Relaxed structures from a DFT study of antisite disorder in NiAl (Pm-3m); long-range order parameter 0.75, where 1 is ordered and 0 random

They can include metastable forms, forms that only their symmetry keeps from distorting, and reference structures, such as a clean host or a free molecule. Many lattices were held, and may come from another functional. Learned potentials proposed many of the starting structures, and made any amorphous part.

A periodic cell (106 Al and 106 Ni atoms), relaxed in PBEsol with the lattice free:
212
Lattice="-0.0039 -11.6903 5.7779 2.8308 -5.8405 -11.5483 14.1714 2.9268 2.8881" pbc="T T T"
Ni 4.139 -7.137 -9.957
Al 9.929 -4.441 -10.016
Al 5.608 -8.679 -8.905
Ni 2.905 -8.923 -8.783
Ni 11.459 -5.882 -8.661
Ni 5.758 -5.854 -8.598
Ni 8.503 -5.89 -8.582
Ni 2.813 -5.764 -8.363
Al 4.188 -10.31 -7.169
Al 7.17 -10.113 -7.231
Al 12.713 -7.482 -7.192
Al 9.936 -7.36 -7.24
Al 4.174 -7.301 -7.21
Al 9.918 -4.375 -7.217
Ni 4.356 -13.179 -7.093
Al 7.121 -7.283 -7.123
Al 4.303 -4.417 -7.092
Al 12.68 -4.246 -7.145
Al 7.138 -4.498 -7.02
Al 15.674 -3.969 -7.026
Ni 14.223 -5.813 -5.999
Ni 11.345 -5.871 -5.894
Ni 5.783 -2.887 -5.857
Ni 2.726 -11.631 -5.756
Ni 5.748 -11.42 -5.812
Ni 11.317 -8.859 -5.771
Ni 2.794 -8.826 -5.761
Ni 5.639 -8.746 -5.812
Ni 5.605 -5.985 -5.761
Ni 8.609 -5.917 -5.77
Ni 2.896 -2.887 -5.775
Ni 8.512 -2.912 -5.772
Ni 2.884 -14.677 -5.661
Ni 11.255 -11.724 -5.695
Ni 8.487 -11.54 -5.717
Ni 14.169 -8.897 -5.681
Ni 8.541 -8.757 -5.718
Ni 2.739 -5.841 -5.739
Ni 11.28 -2.853 -5.743
Ni 5.586 -14.894 -5.484
Ni 14.107 -2.847 -5.516
Al 4.397 -12.996 -4.565
Al 12.774 -7.233 -4.462
Al 12.679 -10.362 -4.382
Al 9.962 -7.295 -4.364
Al 15.618 -7.293 -4.423
Ni 7.03 -4.466 -4.384
Al 12.716 -4.513 -4.419
Al 15.617 -4.537 -4.37
Al 9.871 -4.416 -4.384
Al 15.705 -1.278 -4.405
Al 3.998 -16.35 -4.302
Al 7.196 -16.242 -4.335
Ni 7.075 -13.131 -4.254
Al 9.694 -13.15 -4.327
Al 12.794 -13.103 -4.261
Al 15.784 -10.318 -4.344
Al 4.259 -10.205 -4.327
Al 7.095 -10.219 -4.297
Al 4.208 -7.341 -4.344
Al 7.097 -7.209 -4.336
Al 4.406 -4.35 -4.332
Al 1.506 -4.298 -4.317
Al 12.527 -1.344 -4.306
Al 9.925 -10.202 -4.178
Al 9.782 -1.406 -4.183
Ni 11.485 -8.636 -3.052
Ni 8.395 -3.013 -3.107
Ni 14.226 -14.785 -2.952
Al 5.741 -14.597 -2.955
Ni 8.446 -8.677 -2.972
Ni 2.864 -5.795 -2.962
Ni 11.428 -3.047 -3.02
Al 14.17 -2.872 -2.962
Ni 3.114 -14.541 -2.877
Ni 11.269 -14.537 -2.854
Ni 11.269 -11.813 -2.887
Ni 2.912 -11.723 -2.915
Ni 8.494 -11.67 -2.86
Al 14.161 -8.859 -2.862
Ni 2.848 -8.787 -2.881
Ni 5.678 -8.757 -2.935
Ni 5.584 -5.904 -2.92
Ni 11.339 -5.852 -2.889
Ni 2.903 -2.885 -2.943
Ni 5.703 -2.742 -2.875
Ni 8.397 -14.694 -2.796
Ni 5.698 -11.66 -2.85
Ni 14.118 -11.472 -2.754
Ni 8.586 -5.86 -2.831
Ni 14.162 -5.918 -2.848
Al 6.991 -4.357 -1.691
Al 1.388 -7.25 -1.556
Al 9.928 -4.175 -1.569
Al 12.789 -13.246 -1.518
Al 4.272 -10.221 -1.504
Al 7.228 -10.177 -1.471
Al 12.339 -10.171 -1.469
Ni 9.899 -10.107 -1.507
Al 9.972 -7.477 -1.543
Al 7.035 -7.309 -1.544
Al 1.437 -4.421 -1.511
Ni 9.901 -1.658 -1.517
Al 1.455 -1.49 -1.542
Al 12.553 -1.495 -1.474
Al 9.889 -13.111 -1.408
Ni 15.508 -13.106 -1.351
Al 4.277 -13.035 -1.369
Al 1.435 -10.277 -1.43
Al 15.828 -10.298 -1.408
Al 4.274 -7.296 -1.445
Al 12.692 -7.262 -1.354
Al 12.701 -4.463 -1.402
Al 15.618 -4.451 -1.417
Al 4.21 -4.33 -1.394
Al 7.437 -1.624 -1.382
Al 4.214 -1.525 -1.388
Al 7.148 -13.004 -1.299
Al 15.626 -7.291 -1.35
Al 10.912 0.139 -0.377
Ni 2.781 -8.694 -0.267
Ni 5.771 -8.822 -0.163
Ni 5.68 -5.755 -0.153
Ni 14.152 -2.872 -0.163
Ni 5.873 -0.06 -0.212
Al 14.079 -11.602 -0.121
Ni 14.14 -8.932 -0.113
Ni 2.809 -5.919 -0.11
Al 8.499 -5.759 -0.06
Ni 5.737 -2.91 -0.061
Ni 14.11 -0.066 -0.098
Ni 8.639 -11.589 -0.014
Ni 5.627 -11.52 0.049
Ni 8.502 -8.609 0.032
Ni 14.181 -5.863 0.001
Ni 11.17 -5.837 -0.032
Ni 2.726 -0.049 0
Ni 2.862 -11.688 0.113
Ni 11.259 -11.63 0.067
Ni 11.272 -8.695 0.121
Ni 8.428 -3.249 0.141
Ni 11.335 -3.024 0.083
Ni 2.704 -2.877 0.056
Ni 8.56 0.031 0.074
Al 4.161 -9.896 1.222
Al 12.765 1.505 1.223
Al 4.374 -13.22 1.329
Al 7.174 -10.205 1.319
Ni 4.312 -7.355 1.278
Al 4.347 -1.376 1.291
Al 1.353 -13.223 1.356
Ni 7.126 -13.04 1.382
Ni 1.459 -10.072 1.378
Al 1.486 -7.574 1.389
Al 12.757 -7.301 1.432
Al 6.873 -7.204 1.35
Al 1.509 -4.65 1.366
Al 12.735 -4.431 1.425
Al 9.819 -1.636 1.354
Al 7.117 -1.474 1.446
Al 12.795 -1.536 1.38
Al 9.81 1.631 1.431
Al 15.66 -10.155 1.48
Al 12.685 -10.115 1.54
Al 9.87 -10.104 1.555
Al 9.923 -7.303 1.558
Ni 4.149 -4.479 1.556
Al 6.758 -4.409 1.579
Al 9.98 -4.422 1.608
Al 2.764 -11.499 2.685
Ni 8.219 -8.594 2.732
Ni 14.16 -5.818 2.731
Ni 14.143 2.798 2.674
Ni 14.115 -11.768 2.841
Al 5.87 -11.753 2.909
Ni 14.235 -8.712 2.9
Al 3.045 -6.173 2.93
Ni 0.159 -5.97 2.853
Ni 8.39 -5.871 2.861
Ni 8.434 -3.051 2.907
Ni 14.187 -3.02 2.883
Ni 11.389 -2.889 2.864
Ni 5.566 -2.761 2.862
Ni 8.458 -11.568 2.996
Ni 11.254 -11.537 2.96
Ni 11.401 -8.634 2.97
Ni 11.337 -5.922 2.992
Al 11.351 0.055 2.975
Ni 3.028 -8.808 3.06
Al 5.545 -8.541 3.051
Ni 5.526 -6.011 3.105
Al 14.26 0.157 3.105
Al 12.8 -10.114 4.271
Ni 9.748 -9.903 4.252
Al 12.78 -4.448 4.331
Al 1.379 -10.077 4.386
Al 9.74 -7.37 4.358
Al 12.906 -7.26 4.359
Al 7.056 -4.468 4.359
Al 9.905 -4.474 4.357
Al 12.795 -1.697 4.426
Al 4.211 -10.31 4.543
Al 7.325 -10.029 4.478
Ni 7.015 -7.326 4.473
Al 4.135 -7.407 4.925
Ni 11.34 -8.675 5.755
Ni 14.306 -8.715 5.766
Ni 11.376 -5.894 5.777
Ni 14.204 -5.853 5.809
Ni 5.687 -8.947 5.857
Ni 8.43 -8.599 6.012
Al 12.732 -7.268 7.357

A periodic cell (106 Al and 106 Ni atoms), relaxed in PBEsol with the lattice free:
212
Lattice="-2.9087 5.736 -11.4967 2.9013 -11.4358 -5.7284 -14.5352 -2.8659 -0.0008" pbc="T T T"
Al -4.196 -4.162 -16.094
Al -10.289 -7.106 -15.827
Al -4.339 -7.142 -15.849
Al -1.433 -4.264 -15.807
Al -13.137 -7.181 -15.715
Al -7.153 -6.975 -15.603
Ni -8.775 -3.01 -14.571
Ni -11.597 -8.667 -14.53
Ni -2.888 -5.658 -14.488
Ni -5.533 -5.409 -14.543
Ni -11.718 -2.952 -14.533
Ni -8.744 -8.44 -14.372
Ni -0.078 -5.866 -14.381
Ni -11.667 -5.685 -14.392
Ni -8.968 -5.676 -14.396
Ni -14.489 -2.842 -14.358
Al -5.499 -2.621 -14.402
Ni -14.548 -5.71 -14.327
Ni -2.925 -2.876 -14.347
Al -7.248 -4.419 -13.164
Al -4.348 -7.03 -13.069
Ni -7.161 -6.855 -13.15
Al -10.152 -9.968 -12.973
Ni -13.076 -7.196 -12.951
Al -10.41 -7.233 -13.043
Al -10.289 -4.12 -13.019
Al -7.633 -1.674 -12.994
Ni -10.189 -1.545 -12.998
Al -4.248 1.349 -12.979
Al -1.603 -7.095 -12.882
Al -13.074 -4.408 -12.891
Al -4.158 -4.362 -12.884
Al -1.38 -4.315 -12.946
Al -12.81 -1.616 -12.868
Al -1.521 -1.455 -12.887
Al -15.967 -1.433 -12.93
Ni -7.411 1.547 -12.925
Al -12.945 -9.732 -12.838
Ni -4.331 -1.371 -12.712
Al -10.382 1.57 -12.609
Ni -8.612 -8.464 -11.673
Al -6.064 -8.28 -11.682
Al -6.051 0.013 -11.731
Ni 0.079 -8.476 -11.624
Al -8.74 -5.876 -11.644
Ni -14.449 -0.006 -11.581
Ni -3.012 -8.546 -11.467
Ni -14.581 -5.758 -11.498
Ni -11.545 -5.739 -11.492
Ni -0.079 -5.73 -11.458
Ni -14.501 -2.902 -11.547
Al -5.77 -2.872 -11.518
Ni -8.727 -0.077 -11.546
Ni -5.761 2.705 -11.479
Ni -14.64 2.905 -11.547
Ni -2.876 2.859 -11.484
Ni -8.86 3.079 -11.496
Ni -2.991 5.705 -11.487
Ni -11.549 -8.49 -11.373
Ni -2.929 -5.765 -11.384
Ni -5.792 -5.655 -11.382
Ni -8.689 -3.154 -11.431
Ni -2.859 -2.971 -11.436
Ni -11.643 -0.147 -11.442
Ni -2.759 0.089 -11.443
Ni -11.606 -2.983 -11.333
Ni -11.444 3.141 -11.199
Al -15.915 1.458 -10.19
Al -12.943 1.474 -10.177
Al -7.589 1.552 -10.204
Al -13.072 -9.962 -10.06
Al -7.285 -9.953 -10.138
Al -10.121 -9.835 -10.115
Al -13.084 -7.15 -10.149
Al -13.107 -4.339 -10.057
Al -15.851 -1.453 -10.101
Al -10.173 -1.43 -10.118
Al -4.128 -1.398 -10.122
Al -1.409 -1.43 -10.053
Ni -10.171 1.399 -10.051
Al -4.267 1.443 -10.13
Al -4.46 4.29 -10.142
Al -4.455 -9.964 -9.969
Al -1.46 -7.158 -10.035
Ni -9.992 -7.102 -10
Al -10.2 -4.42 -9.955
Al -1.469 -4.321 -10.008
Al -13.107 -1.478 -10.049
Al -7.498 -1.544 -10.027
Al -4.348 -7.157 -9.934
Al -4.308 -4.385 -9.907
Al -7.23 -4.308 -9.885
Al -7.45 -7.166 -9.804
Ni -11.57 -11.413 -8.661
Ni -0.044 -2.872 -8.665
Ni -5.694 -2.642 -8.702
Ni -11.68 -0.055 -8.699
Al -5.852 -0.015 -8.699
Ni -5.847 2.706 -8.688
Ni -5.991 -11.432 -8.628
Ni -5.912 -8.598 -8.585
Ni -2.826 -8.627 -8.641
Ni -11.637 -8.534 -8.623
Ni -0.026 -8.494 -8.638
Ni -11.692 -5.791 -8.629
Ni -0.036 -5.73 -8.609
Ni -11.649 -2.888 -8.604
Ni -8.821 -2.904 -8.573
Ni -2.928 -2.88 -8.593
Ni -8.636 -0.017 -8.588
Ni -14.577 0.06 -8.638
Ni -2.906 0.093 -8.578
Ni -8.694 2.852 -8.56
Al -2.824 2.974 -8.558
Ni -8.711 -8.771 -8.492
Ni -5.853 -5.8 -8.542
Ni -2.879 -5.784 -8.492
Ni -8.627 -5.589 -8.455
Ni -14.524 -2.89 -8.547
Al -8.545 -11.36 -8.405
Al -10.097 -7.095 -7.382
Al -10.271 1.392 -7.415
Al -13.068 -10.019 -7.291
Al -13.194 -7.085 -7.267
Al -10.324 -12.956 -7.174
Ni -4.426 -10.064 -7.226
Al -10.265 -10.002 -7.152
Al 1.377 -9.988 -7.191
Al -4.387 -7.264 -7.185
Al -13.047 -4.378 -7.23
Al -10.243 -4.309 -7.157
Al -4.403 -4.293 -7.15
Al -7.2 -4.232 -7.157
Al -1.514 -1.52 -7.234
Al -13.061 -1.377 -7.225
Al -10.217 -1.416 -7.223
Al -1.351 1.452 -7.152
Ni -1.328 -9.8 -7.055
Al -7.284 -7.254 -7.071
Al -1.443 -4.331 -7.123
Al -7.317 -1.475 -7.121
Al -7.315 1.459 -7.127
Al -4.377 1.451 -7.078
Ni -7.238 -9.978 -7.032
Al -1.446 -7.202 -7.02
Al -4.298 -1.436 -6.964
Ni -8.862 -11.54 -5.853
Ni -11.66 -11.46 -5.756
Ni 0.001 -11.523 -5.837
Ni -2.768 -11.445 -5.817
Ni -11.622 -5.837 -5.765
Ni -8.718 -5.718 -5.773
Ni -3.027 -5.707 -5.757
Ni 0.22 -5.694 -5.759
Ni -11.719 -2.867 -5.75
Ni -8.769 -2.847 -5.835
Ni -11.625 0.024 -5.794
Ni -8.754 0.02 -5.78
Ni -2.772 0.044 -5.769
Ni -5.865 -11.445 -5.673
Ni -5.784 -8.577 -5.692
Ni -3.007 -8.583 -5.743
Ni -8.939 -8.543 -5.745
Al -11.652 -8.431 -5.702
Ni 0.23 -8.432 -5.736
Ni -5.863 -5.704 -5.706
Ni -2.879 -2.969 -5.735
Ni -5.827 -2.826 -5.725
Ni -14.473 0.064 -5.727
Ni -5.88 0.06 -5.704
Al -14.568 -3.003 -5.626
Ni -0.041 -2.777 -5.64
Al -4.353 -10.06 -4.461
Al -7.395 -10.038 -4.492
Al -4.409 -7.124 -4.378
Ni -1.399 -7.082 -4.434
Al -10.114 -4.22 -4.396
Al -7.35 -4.213 -4.405
Al -10.145 -1.465 -4.392
Al -4.247 1.489 -4.414
Al -10.211 -10.125 -4.293
Al -7.337 -7.188 -4.265
Al -1.472 -4.498 -4.302
Al -13.009 -1.384 -4.277
Al -7.254 -1.388 -4.289
Al -1.506 1.552 -4.261
Al 1.414 -7.181 -4.187
Al -13.151 -7.083 -4.165
Al -10.078 -7.038 -4.223
Al -12.953 -4.383 -4.209
Al -4.383 -4.139 -4.225
Al -1.78 -1.514 -4.193
Ni -4.441 -1.409 -4.162
Ni -14.605 -2.897 -3.026
Ni -8.711 -2.811 -2.936
Ni -0.085 -2.827 -2.896
Ni -3.096 -5.85 -2.789
Ni 0.045 -5.779 -2.84
Ni -8.694 -5.576 -2.813
Ni -2.801 -3.073 -2.786
Ni -11.556 -2.9 -2.815
Ni -6.079 -2.912 -2.792
Ni -2.974 0.092 -2.809
Al -5.975 -5.565 -2.645
Al -5.573 0.226 -2.65
Al -11.231 -5.461 -2.469
Al -4.288 -1.688 -1.493
Al -1.481 -1.47 -1.457
Al -13.212 -4.248 -1.422
Al -7.356 -1.278 -1.409
Al -10.052 -1.603 -1.304
Ni -9.926 -4.075 -1.175

A periodic cell (106 Al and 106 Ni atoms), relaxed in PBEsol with the lattice free:
212
Lattice="0.0013 -5.8213 11.4144 -8.6051 8.744 5.7122 -11.4835 -8.7493 -2.8635" pbc="T T T"
Al -9.757 -7.564 -1.529
Ni -11.392 -8.749 -0.12
Al -5.666 -3.085 -0.133
Al -11.604 -5.896 -0.004
Ni -8.9 -5.863 -0.033
Ni -14.155 -5.744 0.09
Ni -8.552 -2.947 0.1
Al -7.084 -1.234 1.143
Ni -12.875 -7.441 1.389
Al -10.151 -7.396 1.417
Al -7.235 -4.595 1.387
Al -15.788 -4.472 1.416
Al -10.012 -4.356 1.448
Al -4.312 -1.383 1.421
Al -10.073 -1.313 1.367
Al -4.293 -4.511 1.543
Al -12.886 -4.208 1.484
Al -12.89 -1.408 1.478
Al -1.486 -1.498 1.556
Al -1.601 1.267 1.567
Al -4.231 1.525 1.723
Ni -14.169 -5.75 2.718
Ni -5.909 -2.928 2.702
Ni -5.861 3.091 2.719
Al -8.574 -8.833 2.819
Ni -8.626 -6.065 2.796
Ni -5.786 -5.981 2.805
Ni -11.474 -5.807 2.759
Ni -17.171 -2.969 2.831
Ni -3.037 -2.876 2.843
Al -8.462 -2.743 2.805
Ni -17.09 -0.179 2.75
Ni -5.731 0.044 2.758
Ni -11.403 -8.828 2.877
Ni -14.355 -2.913 2.876
Ni -11.335 -2.871 2.876
Ni -8.545 -0.1 2.899
Ni -14.366 -0.033 2.859
Ni -11.511 0.052 2.867
Ni -8.648 2.847 2.918
Ni -2.963 -0.136 3.004
Al -12.95 -10.217 4.124
Al -12.911 -7.328 4.093
Al -7.141 -4.603 4.198
Al -10.062 -4.521 4.229
Al -18.644 -1.515 4.222
Ni -1.322 -1.493 4.23
Ni -4.298 1.573 4.247
Ni -12.781 4.353 4.164
Al -10.192 4.403 4.165
Al -10.149 -10.348 4.309
Al -10.109 -7.277 4.304
Al -15.762 -4.392 4.25
Al -12.875 -4.363 4.257
Al -4.414 -4.291 4.33
Al -12.896 -1.475 4.266
Ni -4.466 -1.507 4.285
Al -15.787 -1.438 4.283
Al -10.128 -1.313 4.315
Al -6.913 -1.244 4.312
Al -10.025 1.421 4.314
Ni -15.827 1.47 4.272
Al -13.014 1.505 4.274
Al -7.057 1.52 4.258
Al -7.263 4.444 4.281
Al -7.092 -7.332 4.354
Ni -2.831 -2.892 5.526
Ni -11.551 -8.769 5.617
Ni -8.635 -8.813 5.558
Ni -14.421 -8.693 5.567
Ni -14.324 -5.859 5.623
Ni -14.322 -2.964 5.637
Ni -6 -2.978 5.597
Ni -2.931 -0.095 5.566
Ni -8.661 2.957 5.634
Ni -14.255 3.056 5.647
Ni -11.662 -11.701 5.748
Ni -11.536 -5.854 5.673
Al -8.556 -2.969 5.703
Ni -17.195 -2.928 5.685
Ni -11.377 -2.93 5.659
Ni -14.32 -0.074 5.66
Ni -11.544 0.041 5.722
Ni -8.578 0.001 5.713
Ni -11.471 2.869 5.726
Ni -5.822 2.992 5.714
Ni -8.715 5.845 5.694
Ni -5.741 -5.91 5.77
Ni -8.562 -5.76 5.85
Ni -5.687 0.141 5.848
Ni -17.236 -0.179 5.868
Ni -11.576 5.66 5.89
Al -4.32 -1.68 6.83
Al -15.741 1.474 6.834
Al -4.136 1.626 6.831
Al -10.043 -10.149 7.018
Al -7.208 -7.448 7.029
Al -10.096 -7.345 7.026
Al -12.931 -7.27 7.075
Al -15.754 -4.412 7.13
Al -12.918 -4.387 7.114
Al -18.853 -1.624 7.105
Al -15.677 -1.608 7.078
Al -12.916 -1.491 7.108
Al -12.932 1.428 7.12
Al -10.072 1.484 7.134
Al -7.272 1.567 7.097
Al -10.055 4.335 7.119
Al -7.166 4.351 7.113
Al -12.941 -10.103 7.157
Al -15.693 -7.216 7.242
Al -10.173 -4.421 7.161
Al -6.899 -4.321 7.237
Ni -4.378 -4.344 7.219
Al -1.851 -4.295 7.211
Al -10.102 -1.374 7.174
Al -7.183 -1.369 7.152
Al -5.513 0.071 8.42
Ni -8.526 5.747 8.414
Al -11.388 -11.824 8.529
Ni -8.848 -11.587 8.52
Ni -11.459 -8.653 8.469
Ni -8.663 -8.724 8.526
Ni -11.486 -2.888 8.541
Ni -8.614 -2.933 8.465
Ni -14.416 -0.018 8.502
Ni -5.644 2.796 8.539
Al -5.5 -8.709 8.627
Ni -14.245 -8.638 8.642
Ni -11.443 -5.886 8.579
Al -8.504 -5.924 8.627
Ni -17.258 -5.82 8.619
Ni -14.301 -5.815 8.619
Ni -14.306 -2.963 8.575
Ni -17.2 -2.909 8.574
Ni -2.926 -2.652 8.564
Ni -11.519 -0.022 8.568
Ni -8.673 0.075 8.56
Ni -11.477 2.897 8.596
Al -5.532 -5.987 8.733
Ni -2.891 -5.88 8.744
Ni -5.689 -2.6 8.669
Ni -8.654 2.921 8.659
Al -10.058 4.612 9.807
Al -7.347 -10.44 9.942
Ni -12.702 -10.251 9.909
Al -4.22 -4.159 9.907
Al -7.074 4.379 9.928
Al -10.099 -10.033 9.989
Ni -7.076 -7.36 9.967
Al -15.756 -7.295 10.011
Al -12.852 -7.303 10.025
Al -15.751 -4.374 10.027
Al -12.903 -4.364 9.996
Al -10.105 -4.29 9.987
Al -1.635 -4.29 10.019
Al -7.172 -4.193 10.026
Al -12.916 -1.459 10.003
Al -10.062 -1.461 10.037
Al -7.303 -1.351 9.985
Al -12.92 1.426 9.975
Al -10.157 1.402 10.008
Al -7.144 1.456 10.002
Al -10.057 -7.352 10.068
Al -15.655 -1.534 10.07
Al -4.131 -1.313 10.115
Ni -4.301 -7.349 10.201
Al -18.539 -4.32 10.17
Ni -11.395 3.137 11.169
Ni -8.643 -5.72 11.262
Ni -17.132 -5.918 11.41
Ni -14.34 -5.828 11.443
Ni -11.482 -5.782 11.387
Ni -0.161 -5.813 11.419
Ni -5.626 -5.483 11.377
Ni -17.155 -2.884 11.449
Ni -11.478 -2.947 11.398
Ni -8.631 -2.883 11.442
Ni -11.468 -0.089 11.424
Ni -8.667 0.076 11.389
Ni -14.217 -8.692 11.457
Ni -11.46 -8.69 11.523
Ni -2.997 -5.651 11.463
Ni -14.305 -2.927 11.501
Ni -5.751 -0.091 11.497
Al -8.731 3.032 11.464
Ni -2.873 -2.905 11.554
Al -5.721 -2.742 11.591
Ni -14.158 0 11.63
Ni -8.635 5.568 11.554
Al -12.535 1.689 12.639
Al -15.722 -7.372 12.802
Ni -18.677 -4.516 12.775
Al -10.029 -4.335 12.835
Al -15.809 -1.486 12.841
Ni -10.046 1.613 12.757
Al -12.933 -4.396 12.857
Al -7.265 -4.379 12.9
Al -12.689 -1.588 12.914
Ni -10.056 -1.415 12.933
Al -7.135 1.394 12.872
Al -15.873 -4.348 12.957
Al -7.504 -1.313 12.974
Al -4.048 -1.344 12.983
Ni -11.507 0.145 14.145
Ni -14.343 -2.868 14.228
Ni -11.42 -3.095 14.297
Ni -5.743 -0.04 14.274
Ni -8.768 0.267 14.388
Al -8.796 2.865 14.381
Al -7.127 1.448 15.77
Al -10.376 1.37 15.92
